Relaxed structures: I4/mcm W5Si3(100) on Fm-3m TaN(100)

2 cells of W5Si3(100) on 10 of TaN(100), with [001] along [01-2]; the film is strained by +2.3% and −0.4% in the plane and −0.5% along its normal. The learned potential PET-MAD placed the film on the substrate, for up to three pairs of terminations. DFT then relaxed up to 6 Å on each side of the interface, with the rest of the substrate held and the rest of the film rigid, and the same atoms of each slab alone.

The interface (60 N, 36 Si, 60 Ta and 60 W atoms), relaxed in r2SCAN+rVV10:
216
Lattice="3.1032 9.3095 0 -9.3095 3.1032 0 0 0 40.96" pbc="T T F"
N -6.484 3.003 6.739
N -3.381 3.003 6.739
N -0.277 3.003 6.739
N -6.484 6.106 6.739
N -3.381 6.106 6.739
N -0.277 6.106 6.739
N -6.484 9.209 6.739
N -3.381 9.209 6.739
N -0.277 9.209 6.739
N 2.826 9.209 6.739
Ta -1.831 1.448 7.101
Ta -8.037 4.551 7.101
Ta -4.934 4.551 7.101
Ta -1.831 4.551 7.101
Ta 1.272 4.551 7.101
Ta -4.934 7.654 7.101
Ta -1.831 7.654 7.101
Ta 1.272 7.654 7.101
Ta -4.934 10.757 7.101
Ta -1.831 10.757 7.101
Ta -6.444 3.025 9.026
Ta -3.341 3.025 9.026
Ta -0.238 3.025 9.026
Ta -6.444 6.128 9.026
Ta -3.341 6.128 9.026
Ta -0.238 6.128 9.026
Ta -6.444 9.231 9.026
Ta -3.341 9.231 9.026
Ta -0.238 9.231 9.026
Ta 2.865 9.231 9.026
N -1.789 1.476 9.277
N -7.995 4.58 9.277
N -4.892 4.58 9.277
N -1.789 4.58 9.277
N 1.314 4.58 9.277
N -4.892 7.683 9.277
N -1.789 7.683 9.277
N 1.314 7.683 9.277
N -4.892 10.786 9.277
N -1.789 10.786 9.277
N -6.507 3.011 11.28
N -3.404 3.011 11.28
N -0.301 3.011 11.28
N -6.507 6.114 11.28
N -3.404 6.114 11.28
N -0.301 6.114 11.28
N -6.507 9.217 11.28
N -3.404 9.217 11.28
N -0.301 9.217 11.28
N 2.802 9.217 11.28
Ta -1.844 1.462 11.492
Ta -8.05 4.565 11.492
Ta -4.947 4.565 11.492
Ta -1.844 4.565 11.492
Ta 1.259 4.565 11.492
Ta -4.947 7.668 11.492
Ta -1.844 7.668 11.492
Ta 1.259 7.668 11.492
Ta -4.947 10.771 11.492
Ta -1.844 10.771 11.492
Ta -0.214 0.081 13.515
Ta -6.446 2.856 13.495
Ta -0.28 2.858 13.521
Ta -3.349 3.097 13.458
Ta -3.453 5.978 13.481
Ta -6.358 6.228 13.524
Ta -0.263 6.254 13.533
Ta -6.462 9.084 13.495
Ta -0.294 9.059 13.52
Ta -3.363 9.402 13.5
N -7.814 4.6 13.601
N -2.016 7.643 13.61
N 1.47 7.694 13.632
N -1.959 1.405 13.697
N 1.169 4.526 13.657
N -1.708 4.585 13.686
N -4.751 7.735 13.725
N -5.055 10.777 13.734
N -5.022 4.485 13.761
N -1.672 10.763 13.759
N -3.269 3.071 15.565
Ta -8.053 4.617 15.734
N -3.438 6.185 15.747
Ta -1.744 7.599 15.73
N -6.58 9.208 15.737
N 2.797 9.22 15.733
N -6.514 2.985 15.776
N -0.343 3.06 15.751
Ta 1.398 4.422 15.803
N -6.345 5.962 15.772
N -0.194 5.992 15.766
Ta 1.155 7.642 15.772
N -3.294 9.248 15.777
N -0.29 9.243 15.764
Ta -1.859 1.504 15.892
Ta -1.901 4.641 15.898
Ta -4.98 7.68 15.918
Ta -4.987 10.689 15.935
Ta -4.789 1.606 15.993
Ta -4.839 4.464 16.03
N -7.971 4.417 17.824
N -1.884 7.747 17.821
N 1.078 7.718 17.846
N -1.507 1.282 17.895
Ta -6.523 2.937 17.909
Ta 0.005 2.921 17.939
N 1.233 4.755 17.89
Ta -3.406 9.161 17.879
Ta -6.318 12.003 17.927
N -1.895 4.223 17.957
Ta -3.432 5.962 17.955
Ta -0.576 6.11 17.979
Ta -6.474 6.202 17.972
Ta -6.358 9.215 17.989
Ta -0.322 9.573 17.973
N -4.845 7.621 18.205
N -4.756 10.655 18.243
N -2.016 10.734 18.242
N -5.114 4.582 18.297
Ta -3.727 3.072 18.579
W -0.999 1.014 19.934
W 1.03 5.179 19.941
W -1.497 3.84 19.962
W 0.363 8.005 19.963
Si -6.664 10.418 20.639
Si -3.318 1.515 20.667
Si 0.887 2.683 20.658
Si -1.412 6.285 20.679
W -8.287 3.279 21.58
W -1.632 8.744 21.648
W -3.299 4.153 21.687
W -6.598 7.82 21.736
Si -5.768 3.674 22.028
Si -4.139 8.341 22.037
Si -3.402 10.67 22.036
Si -4.936 5.998 22.077
W -1.182 2.191 22.361
W -0.269 4.474 22.376
W 0.613 6.764 22.372
W 1.256 9.134 22.356
W -4.077 1.831 23.034
W -7.417 5.502 23.012
W -2.48 6.5 23.01
W -5.819 10.226 23.003
Si 0.127 0.486 23.91
Si -0.689 8.446 23.925
Si -2.27 3.877 23.951
Si -7.62 8.165 23.968
W -6.771 2.732 24.39
W -4.691 4.622 24.393
W -5.203 7.402 24.39
W -3.107 9.279 24.38
W -2.207 1.211 24.933
W 0.054 3.039 24.928
W -0.628 5.889 24.927
W 1.644 7.719 24.931
Si -4.558 2.005 25.478
Si -6.891 5.375 25.467
Si -2.994 6.657 25.463
Si -5.323 10.017 25.464
W -8.682 3.386 26.349
W -2.755 3.992 26.346
W -7.13 8.041 26.349
W -1.203 8.647 26.346
Si -1.065 2.135 27.061
W -5.72 3.686 27.061
Si -0.29 4.463 27.06
W -4.941 6.012 27.062
Si 0.486 6.79 27.061
W -4.168 8.34 27.061
Si 1.262 9.118 27.06
W -3.39 10.667 27.062
W -3.53 1.664 27.775
W -7.909 5.714 27.772
W -1.979 6.319 27.775
W -6.357 10.369 27.772
Si -7.668 3.047 28.665
Si -3.771 4.326 28.667
Si -6.116 7.702 28.665
Si -2.22 8.981 28.667
W -0.724 0.731 29.178
W -1.403 3.543 29.181
W 0.828 5.386 29.178
W 0.149 8.198 29.181
W -5.46 2.307 29.753
W -5.979 5.069 29.752
W -3.908 6.962 29.753
W -4.428 9.724 29.752
Si -3.04 1.501 30.169
Si 0.913 2.77 30.167
Si -1.488 6.155 30.169
Si 2.464 7.424 30.167
W -8.164 3.213 31.13
W -3.27 4.164 31.132
W -6.612 7.868 31.13
W -1.718 8.819 31.132
W -1.064 2.136 31.749
W -0.285 4.462 31.75
W 0.487 6.79 31.749
W 1.266 9.117 31.75
Si -5.719 3.687 32.095
Si -4.943 6.012 32.091
Si -4.168 8.342 32.095
Si -3.392 10.667 32.091
W -3.959 1.807 32.471
W -7.475 5.568 32.468
W -2.407 6.462 32.471
W -5.923 10.223 32.468
Si -9.046 3.502 33.492
Si -2.388 3.871 33.499
Si -7.495 8.157 33.492
Si -0.837 8.525 33.499
W -2.05 1.182 34.12
W -0.064 3.107 34.12
W -0.499 5.837 34.12
W 1.487 7.762 34.12

The slab of Fm-3m TaN(100) alone (60 N and 60 Ta atoms), relaxed in r2SCAN+rVV10:
120
Lattice="3.1032 9.3095 0 -9.3095 3.1032 0 0 0 25.6" pbc="T T F"
N -6.484 3.003 7.047
N -3.381 3.003 7.047
N -0.277 3.003 7.047
N -6.484 6.106 7.047
N -3.381 6.106 7.047
N -0.277 6.106 7.047
N -6.484 9.209 7.047
N -3.381 9.209 7.047
N -0.277 9.209 7.047
N 2.826 9.209 7.047
Ta -1.831 1.448 7.409
Ta -8.037 4.551 7.409
Ta -4.934 4.551 7.409
Ta -1.831 4.551 7.409
Ta 1.272 4.551 7.409
Ta -4.934 7.654 7.409
Ta -1.831 7.654 7.409
Ta 1.272 7.654 7.409
Ta -4.934 10.757 7.409
Ta -1.831 10.757 7.409
Ta -6.444 3.025 9.334
Ta -3.341 3.025 9.334
Ta -0.238 3.025 9.334
Ta -6.444 6.128 9.334
Ta -3.341 6.128 9.334
Ta -0.238 6.128 9.334
Ta -6.444 9.231 9.334
Ta -3.341 9.231 9.334
Ta -0.238 9.231 9.334
Ta 2.865 9.231 9.334
N -1.789 1.476 9.585
N -7.995 4.58 9.585
N -4.892 4.58 9.585
N -1.789 4.58 9.585
N 1.314 4.58 9.585
N -4.892 7.683 9.585
N -1.789 7.683 9.585
N 1.314 7.683 9.585
N -4.892 10.786 9.585
N -1.789 10.786 9.585
N -6.507 3.011 11.589
N -3.404 3.011 11.589
N -0.301 3.011 11.589
N -6.507 6.114 11.589
N -3.404 6.114 11.589
N -0.301 6.114 11.589
N -6.507 9.217 11.589
N -3.404 9.217 11.589
N -0.301 9.217 11.589
N 2.802 9.217 11.589
Ta -1.844 1.462 11.8
Ta -8.05 4.565 11.8
Ta -4.947 4.565 11.8
Ta -1.844 4.565 11.8
Ta 1.259 4.565 11.8
Ta -4.947 7.668 11.8
Ta -1.844 7.668 11.8
Ta 1.259 7.668 11.8
Ta -4.947 10.771 11.8
Ta -1.844 10.771 11.8
Ta -6.256 3.024 13.794
Ta -3.45 3.036 13.807
Ta -0.05 3.024 13.794
Ta -6.553 6.139 13.807
Ta -3.153 6.127 13.794
Ta -0.346 6.139 13.807
Ta -6.256 9.23 13.794
Ta -3.45 9.242 13.807
Ta -0.05 9.23 13.794
Ta 2.757 9.242 13.807
N -1.754 1.623 14.008
N -7.944 4.437 14.007
N -1.738 4.437 14.007
N -4.857 4.726 14.009
N 1.349 4.726 14.008
N -4.841 7.54 14.007
N 1.365 7.54 14.007
N -1.755 7.829 14.008
N -1.738 10.643 14.007
N -4.857 10.932 14.009
N -6.295 3.043 16.031
N -3.457 3.006 16.031
N -0.089 3.043 16.031
N -6.559 6.109 16.031
N -3.192 6.147 16.031
N -0.353 6.109 16.031
N -6.295 9.25 16.031
N -3.456 9.212 16.031
N -0.089 9.25 16.031
N 2.75 9.212 16.031
Ta -1.756 1.606 16.205
Ta -7.993 4.446 16.203
Ta -1.787 4.446 16.203
Ta -4.859 4.709 16.205
Ta 1.347 4.709 16.205
Ta -4.89 7.549 16.203
Ta 1.316 7.549 16.203
Ta -1.756 7.812 16.205
Ta -1.787 10.652 16.203
Ta -4.859 10.915 16.205
Ta -6.394 3.033 18.137
Ta -3.258 3.037 18.133
Ta -0.187 3.033 18.137
Ta -6.361 6.14 18.134
Ta -3.291 6.136 18.137
Ta -0.154 6.14 18.133
Ta -6.394 9.239 18.137
Ta -3.258 9.243 18.134
Ta -0.188 9.239 18.137
Ta 2.949 9.243 18.134
N -1.725 1.465 18.532
N -7.93 4.605 18.528
N -4.828 4.568 18.532
N -1.724 4.605 18.528
N 1.379 4.568 18.532
N -4.827 7.709 18.528
N -1.725 7.671 18.532
N 1.38 7.709 18.528
N -4.827 10.775 18.532
N -1.723 10.812 18.528

The strained slab of I4/mcm W5Si3(100) alone (36 Si and 60 W atoms), relaxed in r2SCAN+rVV10:
96
Lattice="3.1032 9.3095 0 -9.3095 3.1032 0 0 0 28" pbc="T T F"
W -0.856 0.716 6.981
W -1.422 3.491 6.981
W 0.696 5.371 6.981
W 0.129 8.145 6.981
Si -3.222 1.504 7.468
Si -8.366 5.805 7.469
Si -1.67 6.159 7.468
Si -6.815 10.46 7.469
W -8.305 3.199 8.616
W -3.284 4.11 8.615
W -6.753 7.853 8.616
W -1.732 8.765 8.615
Si -5.795 3.654 8.98
Si -5.019 5.982 8.98
Si -4.243 8.309 8.98
Si -3.467 10.637 8.981
W -1.14 2.103 9.276
W -0.364 4.43 9.275
W 0.412 6.758 9.276
W 1.187 9.085 9.276
W -4.098 1.796 9.931
W -7.491 5.514 9.932
W -2.546 6.451 9.931
W -5.94 10.168 9.932
Si 0.053 0.413 10.878
Si -2.332 3.793 10.877
Si 1.604 5.067 10.878
Si -0.781 8.448 10.877
W -6.829 2.707 11.334
W -4.76 4.602 11.333
W -5.278 7.361 11.334
W -3.208 9.257 11.333
W -2.26 1.183 11.869
W -0.02 3.023 11.869
W -0.708 5.838 11.869
W 1.531 7.678 11.869
Si -4.623 1.971 12.398
Si -6.965 5.339 12.399
Si -3.072 6.625 12.398
Si -5.413 9.994 12.399
W -8.758 3.353 13.288
W -2.831 3.959 13.286
W -7.206 8.008 13.288
W -1.279 8.614 13.286
Si -1.141 2.102 14.001
W -5.796 3.653 14
Si -0.366 4.43 14
W -5.018 5.979 14.001
Si 0.41 6.757 14.001
W -4.245 8.307 14
Si 1.186 9.085 14
W -3.466 10.634 14.001
W -3.607 1.631 14.715
W -7.985 5.681 14.712
W -2.055 6.285 14.715
W -6.434 10.335 14.712
Si -7.744 3.014 15.604
Si -3.847 4.293 15.606
Si -6.192 7.669 15.604
Si -2.296 8.947 15.606
W -0.8 0.698 16.118
W -1.479 3.51 16.121
W 0.752 5.353 16.118
W 0.072 8.165 16.121
W -5.536 2.274 16.693
W -6.056 5.036 16.691
W -3.984 6.929 16.693
W -4.504 9.691 16.691
Si -3.116 1.467 17.109
Si 0.837 2.736 17.106
Si -1.564 6.122 17.109
Si 2.388 7.391 17.106
W -8.24 3.18 18.07
W -3.346 4.131 18.071
W -6.688 7.835 18.07
W -1.794 8.786 18.071
W -1.14 2.102 18.689
W -0.361 4.429 18.689
W 0.411 6.757 18.689
W 1.19 9.084 18.689
Si -5.795 3.654 19.035
Si -5.019 5.979 19.031
Si -4.244 8.309 19.035
Si -3.468 10.634 19.031
W -4.035 1.774 19.41
W -7.551 5.535 19.408
W -2.483 6.429 19.41
W -6 10.19 19.408
Si -9.123 3.469 20.432
Si -2.464 3.837 20.438
Si -7.571 8.124 20.432
Si -0.913 8.492 20.438
W -2.127 1.149 21.059
W -0.141 3.074 21.06
W -0.575 5.804 21.059
W 1.411 7.729 21.06
